Relaxed point defects in InGa2Al3As6 (C222)

Each is one defect in a periodic cell, named by the atoms that it adds and removes. Nearby atoms may have rearranged, and its site needn't be the most stable one. Unless it was free, the lattice is the bulk crystal's, which may come from another functional.

One interstitial Ga atom (Al12As24Ga9In4, charge +3), relaxed in r2SCAN:
49
Lattice="2.875 -8.6226 5.7325 2.875 -8.6226 -5.7325 8.625 8.6226 0" pbc="T T T"
In 11.488 0.009 -5.554
As 7.18 -4.305 -4.332
As 4.407 -7.06 -4.218
As 9.952 -1.55 -4.216
Al 5.743 -8.599 -2.875
Al 2.866 -5.702 -2.876
Al 8.608 -5.697 -2.895
Al 5.754 -2.907 -2.897
Al 11.496 -2.903 -2.874
Al 8.616 -0.004 -2.876
As 4.405 -10.155 -1.543
As 7.127 -7.108 -1.525
As 7.232 -1.497 -1.526
As 9.956 1.548 -1.545
As 7.203 -12.909 -1.41
As 4.284 -4.279 -1.442
As 10.081 -4.327 -1.438
As 7.155 4.302 -1.407
In 2.87 -8.611 -0.188
Ga 5.826 -5.627 -0.113
Ga 8.534 -2.971 -0.113
Ga 8.633 -14.325 -0.017
Ga 5.759 -11.506 -0.021
In 8.609 -8.619 -0.013
In 5.75 0.016 -0.012
Ga 8.601 2.903 -0.022
Ga 11.406 -5.659 0.111
Ga 2.958 -2.941 0.105
As 4.342 -12.933 1.386
As 7.182 -4.302 1.44
As 10.017 4.329 1.383
As 7.122 -10.146 1.478
As 4.363 -7.095 1.492
As 10.1 -7.137 1.51
As 4.258 -1.468 1.511
As 10.004 -1.51 1.496
As 7.237 1.541 1.478
Ga 2.871 -8.611 2.865
Al 5.85 -8.612 2.853
Al 8.625 -5.716 2.866
Al 2.873 -5.581 2.855
Al 11.486 -3.025 2.86
Al 5.734 -2.89 2.863
Al 8.511 0.006 2.851
As 4.355 -10.128 4.205
As 7.127 -7.091 4.235
As 7.232 -1.516 4.231
As 10.002 1.519 4.203
Ga 8.597 -2.899 5.716

One interstitial Ga atom (Al12As24Ga9In4, charge +1), relaxed in r2SCAN:
49
Lattice="2.875 -8.6226 5.7325 2.875 -8.6226 -5.7325 8.625 8.6226 0" pbc="T T T"
In 2.888 -8.632 -5.694
Ga 5.786 -5.759 -5.699
Ga 8.589 -2.877 -5.696
As 7.187 -4.322 -4.302
As 4.386 -7.115 -4.205
As 9.998 -1.524 -4.217
Al 5.797 -8.619 -2.894
Al 2.888 -5.692 -2.859
Al 11.47 -2.961 -2.881
Al 5.747 -2.921 -2.867
Al 8.621 -0.016 -2.861
Al 8.606 -5.691 -2.83
As 4.505 -10.279 -1.623
As 7.12 -7.117 -1.489
As 1.493 -1.504 -1.493
As 7.262 -1.535 -1.516
As 10.019 1.493 -1.503
As 7.255 -12.938 -1.359
As 12.869 -7.098 -1.429
As 4.312 -4.302 -1.413
As 10.067 -4.325 -1.389
In 3.073 -8.799 -0.153
Ga 8.486 3.013 -0.12
Ga 5.801 -11.55 0.042
In 8.613 -8.597 0.037
Ga 5.747 -5.709 -0.015
Ga 2.891 -2.874 -0.013
Ga 8.62 -2.908 -0.004
In 5.766 -0.027 -0.033
Ga 11.49 -5.708 0.056
Ga 10.072 1.466 1.339
As 4.317 -12.919 1.435
As 1.436 -4.301 1.39
As 7.174 -4.309 1.413
As 7.124 -10.126 1.524
As 4.405 -7.123 1.491
As 10.124 -7.101 1.541
As 4.28 -1.517 1.494
As 10.004 -1.498 1.472
As 7.194 1.533 1.502
Al 11.509 -2.877 2.849
Al 5.754 -8.627 2.889
Al 2.934 -5.662 2.948
Al 8.585 -5.708 2.851
Al 5.756 -2.918 2.872
Al 8.568 -0.019 2.94
As 7.13 -7.118 4.238
As 9.97 -4.216 4.239
As 7.211 -1.516 4.27

One interstitial Ga atom (Al12As24Ga9In4, charge +2, atomic moments summing to 0.6 μB), loosely relaxed in r2SCAN:
49
Lattice="2.875 -8.6226 5.7325 2.875 -8.6226 -5.7325 8.625 8.6226 0" pbc="T T T"
In 2.897 -8.637 -5.707
Ga 5.787 -5.757 -5.696
Ga 8.593 -2.873 -5.683
As 7.199 -4.328 -4.299
As 4.375 -7.111 -4.21
As 10.009 -1.518 -4.217
Al 5.796 -8.607 -2.899
Al 2.893 -5.688 -2.854
Al 11.467 -2.962 -2.874
Al 5.75 -2.924 -2.874
Al 8.621 -0.026 -2.853
Al 8.621 -5.681 -2.82
As 4.504 -10.266 -1.618
As 7.128 -7.118 -1.491
As 12.875 -7.107 -1.47
As 1.497 -1.518 -1.485
As 7.255 -1.537 -1.52
As 10.006 1.506 -1.48
As 7.262 -12.919 -1.351
As 4.32 -4.305 -1.421
As 10.065 -4.309 -1.38
In 3.061 -8.802 -0.144
Ga 8.477 3.033 -0.138
In 8.608 -8.597 0.047
Ga 5.746 -5.705 -0.026
Ga 11.483 -5.703 0.035
Ga 2.913 -2.884 -0.024
Ga 8.599 -2.897 -0.006
In 5.758 -0.036 -0.041
Ga 5.793 -11.546 0.051
Ga 10.06 1.48 1.328
As 4.313 -12.934 1.428
As 1.446 -4.322 1.39
As 7.176 -4.317 1.412
As 7.119 -10.128 1.526
As 4.377 -7.116 1.502
As 10.147 -7.107 1.533
As 4.271 -1.519 1.495
As 9.993 -1.482 1.486
As 7.231 1.523 1.492
Al 8.594 -5.719 2.842
Al 5.748 -8.641 2.9
Al 5.755 -2.92 2.858
Al 11.522 -2.879 2.852
Al 2.954 -5.641 2.969
Al 8.55 -0.05 2.963
As 7.127 -7.114 4.232
As 9.96 -4.206 4.233
As 7.194 -1.532 4.284

One interstitial Al atom (Al13As24Ga8In4, charge +3), relaxed in r2SCAN:
49
Lattice="2.875 -8.6226 5.7325 2.875 -8.6226 -5.7325 8.625 8.6226 0" pbc="T T T"
In 2.993 -8.707 -5.616
As 7.174 -4.293 -4.339
As 4.391 -7.064 -4.22
As 9.952 -1.499 -4.243
Al 5.739 -8.588 -2.862
Al 2.876 -5.683 -2.868
Al 8.509 -5.71 -2.877
Al 11.503 -5.699 -2.861
Al 5.74 -2.92 -2.881
Al 11.497 -2.777 -2.858
Al 8.626 0.028 -2.863
As 4.403 -10.109 -1.492
As 7.116 -7.123 -1.483
As 7.27 -1.52 -1.531
As 10.033 1.501 -1.527
As 7.207 -12.908 -1.39
As 4.326 -4.323 -1.415
As 10.062 -4.316 -1.414
Ga 2.977 -2.802 -0.087
In 5.643 -0.1 -0.1
Ga 8.623 2.89 -0.134
Ga 8.632 -14.339 -0.007
Ga 5.765 -11.497 0.001
In 2.895 -8.605 -0.005
In 8.612 -8.64 0.003
Ga 5.753 -5.725 -0.002
Ga 11.51 -5.736 0.134
Ga 8.525 -2.811 0.094
As 4.34 -12.907 1.417
As 1.435 -4.306 1.412
As 7.182 -4.335 1.417
As 7.122 -10.136 1.512
As 4.399 -7.116 1.49
As 10.098 -7.133 1.516
As 10.043 -1.521 1.482
As 7.234 1.48 1.481
As 4.24 -1.515 1.551
Al 5.77 -8.608 2.855
Al 2.999 -5.697 2.873
Al 8.633 -5.702 2.863
Al 5.766 -2.934 2.869
Al 11.504 -2.934 2.863
Al 8.63 -0.111 2.868
As 4.375 -10.127 4.199
As 7.123 -7.086 4.22
As 7.235 -1.529 4.241
As 10.033 1.483 4.241
As 10.046 -4.291 4.303
Ga 8.614 -2.901 5.72

One interstitial Al atom (Al13As24Ga8In4, charge +2, atomic moments summing to 0.5 μB), relaxed in r2SCAN:
49
Lattice="2.875 -8.6226 5.7325 2.875 -8.6226 -5.7325 8.625 8.6226 0" pbc="T T T"
In 2.975 -8.717 -5.632
As 7.177 -4.306 -4.346
As 4.387 -7.082 -4.22
As 9.958 -1.515 -4.226
Al 5.746 -8.598 -2.864
Al 2.884 -5.687 -2.872
Al 8.534 -5.707 -2.877
Al 11.502 -5.71 -2.865
Al 5.751 -2.922 -2.89
Al 11.501 -2.809 -2.851
Al 8.62 0.014 -2.861
As 4.394 -10.107 -1.487
As 7.123 -7.12 -1.486
As 7.263 -1.531 -1.534
As 10.028 1.502 -1.533
As 7.199 -12.911 -1.384
As 4.345 -4.325 -1.436
As 10.049 -4.293 -1.393
Ga 2.961 -2.837 -0.092
In 5.655 -0.106 -0.099
Ga 8.625 2.895 -0.12
Ga 8.626 -14.351 -0.007
Ga 5.758 -11.495 0.007
In 2.886 -8.601 0.004
In 8.62 -8.631 0.007
Ga 5.76 -5.714 -0.006
Ga 5.744 5.718 -0.01
Ga 11.511 -5.726 0.121
Ga 8.547 -2.833 0.085
As 4.334 -12.902 1.427
As 1.454 -4.281 1.394
As 7.17 -4.321 1.432
As 7.126 -10.131 1.511
As 4.397 -7.101 1.488
As 10.104 -7.124 1.524
As 4.233 -1.521 1.538
As 10.028 -1.506 1.498
As 7.214 1.464 1.457
Al 5.768 -8.6 2.849
Al 2.979 -5.69 2.873
Al 8.625 -5.694 2.865
Al 5.751 -2.923 2.872
Al 11.507 -2.908 2.865
Al 8.627 -0.089 2.877
As 4.392 -10.121 4.192
As 7.121 -7.087 4.216
As 7.237 -1.528 4.244
As 10.054 -4.286 4.297
As 10.05 1.476 4.269

One interstitial In atom (Al12As24Ga8In5, charge +3), loosely relaxed in r2SCAN:
49
Lattice="2.875 -8.6226 5.7325 2.875 -8.6226 -5.7325 8.625 8.6226 0" pbc="T T T"
In 11.489 0.008 -5.535
As 7.178 -4.304 -4.329
As 4.411 -7.058 -4.21
As 9.947 -1.55 -4.206
Al 5.749 -8.604 -2.879
Al 2.869 -5.699 -2.876
Al 8.615 -5.703 -2.912
Al 5.746 -2.898 -2.91
Al 11.492 -2.905 -2.874
Al 8.609 0 -2.877
As 4.406 -10.157 -1.551
As 9.954 1.553 -1.552
As 7.147 -7.115 -1.543
As 12.821 -7.063 -1.478
As 4.298 -4.281 -1.45
As 1.539 -1.55 -1.476
As 7.214 -1.491 -1.538
As 7.202 -12.898 -1.398
As 10.066 -4.327 -1.448
As 7.154 4.294 -1.397
In 2.871 -8.607 -0.207
Ga 5.854 -5.621 -0.148
Ga 8.511 -2.979 -0.143
Ga 8.628 -14.319 -0.009
Ga 5.749 -11.498 -0.017
In 8.614 -8.615 -0.016
In 5.746 0.013 -0.014
Ga 8.607 2.897 -0.019
Ga 5.729 5.718 -0.006
Ga 11.379 -5.638 0.123
Ga 2.985 -2.97 0.124
As 4.339 -12.932 1.388
As 7.181 -4.302 1.428
As 10.018 4.326 1.388
As 7.123 -10.139 1.466
As 10.09 -7.131 1.517
As 4.423 -7.03 1.458
As 9.942 -1.569 1.458
As 4.269 -1.476 1.516
As 7.238 1.533 1.468
In 2.874 -8.616 2.845
Al 5.884 -8.603 2.858
Al 8.619 -5.71 2.867
Al 2.868 -5.559 2.873
Al 11.489 -3.047 2.873
Al 5.74 -2.894 2.867
Al 8.478 -0.002 2.859
As 7.13 -7.077 4.247
As 7.23 -1.53 4.247

One interstitial In atom (Al12As24Ga8In5, charge +1), relaxed in r2SCAN:
49
Lattice="2.875 -8.6226 5.7325 2.875 -8.6226 -5.7325 8.625 8.6226 0" pbc="T T T"
In 2.881 -8.625 -5.675
Ga 5.8 -5.766 -5.683
Ga 8.573 -2.873 -5.685
As 7.185 -4.32 -4.287
As 4.395 -7.117 -4.198
As 9.992 -1.53 -4.214
Al 5.812 -8.624 -2.904
Al 2.895 -5.689 -2.864
Al 11.457 -2.976 -2.888
Al 5.744 -2.918 -2.86
Al 8.613 -0.022 -2.87
Al 8.598 -5.693 -2.824
As 4.566 -10.35 -1.675
As 7.109 -7.116 -1.486
As 7.269 -1.541 -1.516
As 10.025 1.485 -1.537
As 12.864 -7.09 -1.395
As 4.3 -4.295 -1.411
As 10.072 -4.343 -1.386
As 7.282 -12.932 -1.331
In 3.152 -8.867 -0.215
Ga 8.436 3.055 -0.156
In 8.597 -8.58 0.049
Ga 5.744 -5.696 -0.022
Ga 2.884 -2.855 -0.017
Ga 8.624 -2.924 -0.013
In 5.77 -0.032 -0.043
Ga 5.823 -11.56 0.064
Ga 11.491 -5.709 0.084
In 10.108 1.432 1.293
As 4.32 -12.911 1.446
As 1.435 -4.278 1.378
As 7.165 -4.302 1.408
As 7.125 -10.119 1.537
As 4.428 -7.115 1.49
As 4.291 -1.517 1.484
As 10.001 -1.517 1.46
As 7.165 1.531 1.502
As 10.11 -7.095 1.554
Al 8.565 -5.7 2.846
Al 11.512 -2.864 2.846
Al 5.754 -8.622 2.898
Al 5.754 -2.915 2.873
Al 2.948 -5.629 2.985
Al 8.537 -0.025 2.975
As 4.356 -10.109 4.242
As 7.13 -7.115 4.243
As 9.929 -4.175 4.208
As 7.185 -1.518 4.296

One interstitial In atom (Al12As24Ga8In5, charge +2, atomic moments summing to 0.6 μB), relaxed in r2SCAN:
49
Lattice="2.875 -8.6226 5.7325 2.875 -8.6226 -5.7325 8.625 8.6226 0" pbc="T T T"
In 2.893 -8.634 -5.689
Ga 5.805 -5.765 -5.685
Ga 8.586 -2.878 -5.675
As 7.196 -4.325 -4.287
As 4.384 -7.111 -4.207
As 10.002 -1.522 -4.217
Al 5.81 -8.608 -2.911
Al 2.899 -5.681 -2.865
Al 11.455 -2.969 -2.88
Al 5.747 -2.92 -2.869
Al 8.61 -0.03 -2.869
Al 8.607 -5.682 -2.81
As 4.558 -10.324 -1.664
As 7.114 -7.116 -1.486
As 1.489 -1.504 -1.481
As 7.26 -1.537 -1.522
As 10.016 1.492 -1.528
As 12.869 -7.1 -1.432
As 4.31 -4.298 -1.42
As 10.066 -4.317 -1.379
As 7.293 -12.913 -1.326
In 3.132 -8.865 -0.212
Ga 8.442 3.054 -0.157
In 5.761 -0.034 -0.051
Ga 5.741 -5.695 -0.029
Ga 2.907 -2.869 -0.024
Ga 8.599 -2.905 -0.012
Ga 5.814 -11.553 0.068
In 8.593 -8.585 0.055
Ga 11.481 -5.699 0.054
In 10.102 1.438 1.3
As 4.313 -12.923 1.434
As 1.443 -4.292 1.386
As 7.169 -4.311 1.407
As 7.117 -10.12 1.539
As 4.396 -7.113 1.502
As 10.132 -7.102 1.538
As 4.283 -1.514 1.482
As 9.992 -1.496 1.478
As 7.19 1.522 1.504
Al 8.579 -5.715 2.836
Al 5.747 -8.635 2.909
Al 5.754 -2.916 2.855
Al 11.524 -2.869 2.853
Al 2.966 -5.606 3.01
Al 8.514 -0.056 3.002
As 7.128 -7.113 4.233
As 9.938 -4.186 4.211
As 7.171 -1.541 4.309

Ga in place of one As atom (Al12As23Ga9In4, charge -1, atomic moments summing to 0.5 μB), relaxed in r2SCAN:
48
Lattice="2.875 -8.6226 5.7325 2.875 -8.6226 -5.7325 8.625 8.6226 0" pbc="T T T"
Ga 8.635 -2.874 -5.722
In 3.046 -8.638 -5.618
As 7.195 -4.293 -4.36
Ga 4.391 -6.964 -4.172
As 10.017 -1.515 -4.237
Al 5.678 -8.706 -2.904
Al 8.582 -5.698 -2.884
Al 5.753 -2.932 -2.883
Al 11.475 -2.943 -2.867
Al 8.64 -0.004 -2.878
Al 2.861 -5.683 -2.817
As 7.06 -7.123 -1.553
As 4.355 -10.189 -1.485
As 7.253 -1.516 -1.521
As 9.961 1.526 -1.479
As 4.303 -4.276 -1.383
As 10.054 -4.349 -1.416
As 7.184 4.318 -1.42
Ga 5.761 -11.562 -0.004
In 8.606 -8.617 -0.035
Ga 5.737 -5.721 -0.013
Ga 11.544 -5.745 -0.019
Ga 2.879 -2.88 0.009
Ga 8.63 -2.898 -0.017
In 5.743 0.015 -0.021
In 11.493 0.004 -0.016
Ga 2.864 2.849 0.001
Ga 8.593 2.895 0.019
As 7.201 -4.321 1.395
As 12.921 -4.306 1.424
As 10.056 4.304 1.414
As 7.128 -10.149 1.479
As 4.378 -7.118 1.496
As 10.145 -7.121 1.468
As 4.264 -1.514 1.499
As 9.987 -1.505 1.498
As 7.234 1.51 1.53
Al 8.656 -5.712 2.833
Al 5.761 -2.919 2.845
Al 5.769 -8.631 2.852
Al 2.883 -5.705 2.867
Al 11.49 -2.91 2.852
Al 8.644 0.014 2.885
As 4.388 -10.157 4.196
As 7.156 -7.097 4.175
As 7.256 -1.51 4.213
As 4.34 -4.309 4.286
As 10.074 1.474 4.261

In in place of one As atom (Al12As23Ga8In5, charge -2), loosely relaxed in r2SCAN:
48
Lattice="2.875 -8.6226 5.7325 2.875 -8.6226 -5.7325 8.625 8.6226 0" pbc="T T T"
Ga 8.638 -2.889 -5.68
As 7.171 -4.315 -4.366
As 10.04 -1.501 -4.264
In 4.408 -7.083 -4.092
Al 8.563 -5.695 -2.867
Al 5.741 -2.958 -2.879
Al 11.509 -2.897 -2.877
Al 8.687 -0.014 -2.865
Al 5.823 -8.693 -2.788
Al 2.789 -5.655 -2.792
As 4.41 -10.2 -1.455
As 7.245 -1.514 -1.54
As 7.175 -7.133 -1.427
As 4.285 -4.273 -1.361
As 10.059 -4.311 -1.445
As 9.952 1.519 -1.428
As 7.18 4.32 -1.413
Ga 11.536 -5.732 -0.059
In 5.702 0.006 -0.053
Ga 5.76 -11.593 0.018
In 2.895 -8.63 -0.018
Ga 5.748 -5.726 -0.002
Ga 8.624 -2.888 -0.034
Ga 2.876 -2.839 0.02
Ga 8.571 2.891 0.037
In 8.682 -8.627 0.051
As 7.228 -4.327 1.398
As 12.88 -4.304 1.426
As 10.051 4.326 1.396
As 7.135 -10.169 1.488
As 4.377 -7.115 1.501
As 10.222 -7.113 1.499
As 4.308 -1.528 1.524
As 9.963 -1.491 1.486
As 7.161 1.514 1.501
Al 5.759 -8.648 2.839
Al 2.865 -5.692 2.838
Al 8.69 -5.723 2.822
Al 5.785 -2.934 2.844
Al 11.469 -2.902 2.84
Al 8.565 0.016 2.832
As 7.16 -7.101 4.122
As 9.972 1.498 4.138
As 4.363 -10.156 4.177
As 7.264 -1.525 4.233
As 4.331 -4.308 4.259
In 2.927 -8.549 5.706
Ga 5.728 -5.785 5.681

In in place of one As atom (Al12As23Ga8In5, charge -1, atomic moments summing to 0.5 μB), relaxed in r2SCAN:
48
Lattice="2.875 -8.6226 5.7325 2.875 -8.6226 -5.7325 8.625 8.6226 0" pbc="T T T"
Ga 8.636 -2.872 -5.715
As 7.195 -4.285 -4.366
As 10.014 -1.523 -4.235
In 4.389 -6.983 -4.147
Al 8.569 -5.694 -2.882
Al 5.747 -2.935 -2.885
Al 11.479 -2.941 -2.868
Al 8.649 -0.004 -2.877
Al 5.759 -8.776 -2.794
Al 2.785 -5.624 -2.725
As 7.083 -7.119 -1.513
As 7.25 -1.515 -1.53
As 4.354 -10.219 -1.445
As 10.051 -4.346 -1.424
As 4.301 -4.249 -1.351
As 9.931 1.52 -1.439
As 7.183 4.322 -1.418
Ga 5.77 -11.587 0.019
In 8.632 -8.616 -0.014
Ga 11.545 -5.752 -0.04
Ga 5.735 -5.716 -0.002
Ga 2.873 -2.856 0.031
Ga 8.63 -2.892 -0.028
In 0.106 -0.076 0.018
In 5.739 0.023 -0.038
In 11.494 0.006 -0.006
Ga 8.568 2.899 0.039
As 7.214 -4.319 1.389
As 12.901 -4.316 1.424
As 10.052 4.311 1.413
As 7.134 -10.151 1.475
As 4.379 -7.115 1.497
As 10.174 -7.118 1.468
As 4.288 -1.509 1.504
As 9.972 -1.5 1.495
As 7.203 1.514 1.531
Al 5.771 -8.635 2.84
Al 8.682 -5.705 2.814
Al 5.781 -2.915 2.835
Al 11.474 -2.915 2.835
Al 2.883 -5.701 2.856
Al 8.62 0.02 2.867
As 7.184 -7.1 4.128
As 4.397 -10.185 4.16
As 7.261 -1.508 4.217
As 10.053 1.477 4.22
As 4.34 -4.291 4.258
Ga 5.797 -5.731 5.649

As in place of one In atom (Al27As55Ga18In8, charge +2), relaxed in r2SCAN:
108
Lattice="8.625 -8.6226 -5.7325 8.625 8.6226 -5.7325 8.625 -8.6226 11.465" pbc="T T T"
As 15.807 -1.442 -10.02
Al 14.376 0.07 -8.599
As 13.046 -1.515 -7.276
As 15.824 -4.293 -7.161
As 18.752 -1.52 -7.209
As 12.911 4.334 -7.139
Ga 11.511 -5.724 -5.791
In 11.521 0.002 -5.759
As 8.626 -8.62 -5.729
Ga 17.272 -5.727 -5.737
Ga 8.628 -2.867 -5.73
Ga 14.372 -2.908 -5.738
Ga 20.141 -2.915 -5.711
In 17.235 -0.008 -5.711
Ga 8.622 2.868 -5.73
Ga 11.502 5.721 -5.664
As 10.07 -7.184 -4.288
As 7.186 -4.285 -4.314
As 12.917 -4.336 -4.319
As 18.694 -4.319 -4.308
As 10.059 4.284 -4.313
As 15.883 -7.104 -4.227
As 10.024 -1.511 -4.237
As 15.735 -1.533 -4.22
As 7.259 1.501 -4.21
As 13 1.502 -4.226
Al 11.502 -8.696 -2.865
Al 8.568 -5.703 -2.863
Al 14.376 -5.715 -2.87
Al 20.126 -5.715 -2.853
Al 11.501 -2.92 -2.866
Al 17.251 -2.927 -2.863
Al 8.655 -0.003 -2.862
Al 14.375 -0.008 -2.862
Al 5.776 2.93 -2.876
Al 8.683 5.703 -2.859
Al 5.739 -2.902 -2.846
Al 11.516 2.902 -2.85
As 15.88 -10.143 -1.495
As 7.113 -7.095 -1.48
As 12.833 -7.112 -1.548
As 18.617 -7.101 -1.494
As 7.268 -1.518 -1.516
As 12.996 -1.513 -1.505
As 18.766 -1.533 -1.505
As 4.288 1.516 -1.504
As 10.024 1.504 -1.489
As 24.431 -7.181 -1.437
As 10.066 -4.342 -1.441
As 15.806 -4.316 -1.416
In 14.352 -8.631 -0.024
In 20.091 -8.627 0.007
Ga 5.731 -5.706 0.029
Ga 11.489 -5.744 -0.003
Ga 17.23 -5.722 0.014
Ga 8.627 -2.911 -0.01
Ga 14.358 -2.913 -0.014
Ga 20.128 -2.909 0.012
In 5.785 -0.009 0.004
In 11.523 -0.007 0.033
As 15.812 -12.965 1.446
As 7.2 -4.316 1.418
As 12.928 -4.324 1.408
As 18.678 -4.29 1.438
As 12.881 -10.141 1.513
As 18.61 -10.139 1.526
As 10.126 -7.123 1.51
As 15.852 -7.119 1.495
As 21.591 -7.104 1.513
As 4.283 -1.524 1.512
As 9.998 -1.522 1.504
As 15.748 -1.521 1.485
As 13.042 1.511 1.557
Al 17.31 -14.326 2.871
Al 14.379 -11.544 2.874
Al 20.139 -11.524 2.854
Al 11.502 -8.633 2.869
Al 17.222 -8.624 2.869
Al 8.627 -5.72 2.87
Al 14.36 -5.721 2.856
Al 20.101 -5.691 2.884
Al 5.773 -2.939 2.886
Al 11.48 -2.939 2.855
Al 17.192 -2.919 2.869
Al 14.375 -0.072 2.873
Al 8.627 -0.005 2.871
As 15.852 -10.132 4.245
As 7.126 -7.121 4.23
As 12.876 -7.122 4.232
As 18.616 -7.119 4.217
As 12.967 -1.52 4.229
As 12.959 -12.957 4.326
As 18.696 -12.909 4.321
As 4.323 -4.322 4.332
As 10.051 -4.314 4.323
As 15.812 -4.336 4.32
In 8.639 -8.631 5.718
Ga 5.761 -5.743 5.743
Ga 11.519 -5.708 5.71
Ga 14.37 -2.9 5.673
Ga 14.368 -14.341 5.799
In 14.352 -8.623 5.766
Ga 8.627 -2.908 5.752
As 12.964 -4.292 7.147
As 10.136 -7.096 7.219
As 12.829 -10.14 7.286
Al 11.501 -8.552 8.606
As 10.068 -10.063 10.029

As in place of one Al atom (Al26As55Ga18In9, charge +2), relaxed in r2SCAN:
108
Lattice="8.625 -8.6226 -5.7325 8.625 8.6226 -5.7325 8.625 -8.6226 11.465" pbc="T T T"
As 15.722 -1.516 -9.954
Al 14.349 -0.003 -8.593
As 12.991 -1.516 -7.229
As 18.736 -1.512 -7.2
As 15.724 1.513 -7.232
As 15.832 -4.294 -7.138
Ga 11.568 -5.708 -5.76
Ga 11.429 5.706 -5.759
Ga 17.269 -5.724 -5.742
Ga 8.63 -2.894 -5.723
Ga 14.381 -2.882 -5.739
In 11.485 -0.002 -5.73
As 10.108 -7.113 -4.258
As 7.202 -4.331 -4.321
As 12.942 -4.298 -4.315
As 18.689 -4.307 -4.323
As 10.056 4.288 -4.321
As 15.902 -7.112 -4.223
As 9.993 -1.516 -4.216
As 15.753 -1.52 -4.223
As 7.251 1.502 -4.221
As 12.992 1.504 -4.223
As 11.501 -8.622 -2.864
Al 14.399 -5.692 -2.917
Al 20.141 -5.705 -2.86
Al 5.754 -2.93 -2.861
Al 11.501 -2.901 -2.86
Al 17.247 -2.928 -2.862
Al 8.627 0.002 -2.859
Al 14.374 0.002 -2.863
Al 5.771 2.937 -2.888
Al 11.499 2.902 -2.862
Al 8.607 5.69 -2.923
Al 8.602 -5.69 -2.806
As 15.903 -10.14 -1.5
As 12.891 -7.116 -1.466
As 18.632 -7.107 -1.505
As 7.247 -1.521 -1.499
As 13.009 -1.516 -1.505
As 18.741 -1.527 -1.5
As 4.265 1.519 -1.535
As 10.005 1.506 -1.499
As 4.309 -4.304 -1.398
As 10.058 -4.296 -1.407
As 15.798 -4.33 -1.404
As 12.94 4.291 -1.404
Ga 11.566 -11.54 0.037
In 14.412 -8.689 0.043
In 8.589 -8.566 0.04
In 20.124 -8.632 0.005
Ga 5.728 -5.725 0.019
Ga 11.432 -5.708 0.036
Ga 17.258 -5.735 0
Ga 8.62 -2.882 0.02
Ga 14.373 -2.894 0.003
Ga 20.125 -2.903 0.002
In 11.513 -0.002 0.006
In 17.249 -0.006 0.005
In 5.785 0.056 -0.032
As 15.817 -12.943 1.421
As 7.168 -4.298 1.414
As 12.942 -4.329 1.403
As 18.685 -4.315 1.411
As 12.879 -10.141 1.546
As 18.627 -10.143 1.517
As 10.11 -7.104 1.542
As 15.875 -7.111 1.505
As 21.618 -7.109 1.515
As 4.265 -1.515 1.478
As 10.011 -1.517 1.509
As 15.744 -1.514 1.507
As 13.006 1.509 1.516
Al 17.256 -14.339 2.87
Al 14.394 -11.558 2.891
Al 20.128 -11.551 2.874
Al 11.49 -8.627 2.894
Al 17.25 -8.633 2.869
Al 8.606 -5.685 2.897
Al 14.372 -5.716 2.87
Al 20.111 -5.703 2.87
Al 5.77 -2.935 2.933
Al 11.5 -2.928 2.869
Al 17.233 -2.934 2.85
Al 8.652 -0.004 2.872
Al 14.376 -0.008 2.873
As 15.752 -15.732 4.237
As 15.882 -10.138 4.237
As 7.124 -7.118 4.229
As 12.876 -7.116 4.228
As 18.619 -7.113 4.223
As 13 -1.518 4.226
As 18.746 -1.515 4.196
As 12.943 -12.937 4.331
As 18.683 -12.95 4.338
As 10.071 -4.314 4.328
As 15.808 -4.317 4.32
Ga 14.368 -14.36 5.742
In 14.374 -8.63 5.736
Ga 5.764 -5.746 5.749
Ga 11.502 -5.74 5.735
Ga 17.232 -5.749 5.721
Ga 14.358 -2.911 5.723
In 17.212 -0.065 5.699
Ga 8.643 -2.913 5.752
As 12.93 -4.316 7.146
As 12.885 -10.154 7.241
As 10.127 -7.117 7.243
Al 11.511 -8.628 8.578
